Relaxed surfaces of LiZrNbN3 (Cmcm)

Miller indices refer to the conventional cell with roughly a = 4.4 Å, b = 13.4 Å, c = 4.4 Å. A slab's termination, or an adsorbate's site, needn't be the most stable one. Unless it was free, the lattice is the bulk crystal's, which may come from another functional.

A (010) slab (4 Li, 12 N, 4 Nb and 4 Zr atoms), relaxed in PBEsol:
24
Lattice="4.3913 0 0 0 4.3848 0 0 0 26.0207" pbc="T T F"
N 0 1.096 7.527
N 2.196 3.289 7.523
Nb 2.196 1.096 7.821
Zr 0 3.289 7.76
N 2.196 1.096 9.638
Li 0 1.096 9.739
Li 2.196 3.289 9.738
N 0 3.289 9.803
Nb 0 3.289 11.712
Zr 2.196 1.096 11.81
N 0 1.096 11.933
N 2.196 3.289 11.907
N 2.196 1.096 14.114
N 0 3.289 14.087
Zr 2.196 3.289 14.211
Nb 0 1.096 14.309
N 0 1.096 16.218
Li 2.196 1.096 16.283
Li 0 3.289 16.282
N 2.196 3.289 16.382
Nb 2.196 3.289 18.2
Zr 0 1.096 18.261
N 2.196 1.096 18.498
N 0 3.289 18.494

A (001) slab (6 Li, 18 N, 6 Nb and 6 Zr atoms), relaxed in PBEsol:
36
Lattice="4.3913 0 0 -2.1957 6.5977 0 0 0 25.962" pbc="T T F"
N 2.196 3.154 7.31
Li 0 3.215 7.45
N 0 1.001 7.527
N 0 5.603 7.542
Zr 2.196 5.374 7.563
Nb 2.196 1.286 7.661
N 2.196 5.465 9.642
N 2.196 1.149 9.695
Zr 0 1.27 9.71
Li 2.196 3.305 9.716
N 0 3.38 9.673
Nb 0 5.24 9.686
N 0 1.086 11.902
Nb 2.196 1.343 11.894
N 2.196 3.21 11.879
Li 0 3.303 11.904
Zr 2.196 5.358 11.868
N 0 5.512 11.895
N 2.196 1.085 14.067
Zr 0 1.24 14.094
Li 2.196 3.295 14.058
N 0 3.388 14.083
Nb 0 5.255 14.068
N 2.196 5.512 14.06
Li 0 3.293 16.247
N 0 1.132 16.32
Nb 2.196 1.358 16.276
N 2.196 3.218 16.289
Zr 2.196 5.327 16.252
N 0 5.449 16.267
Nb 0 5.312 18.301
N 2.196 0.995 18.42
Zr 0 1.224 18.399
N 2.196 5.597 18.435
Li 2.196 3.382 18.512
N 0 3.444 18.652
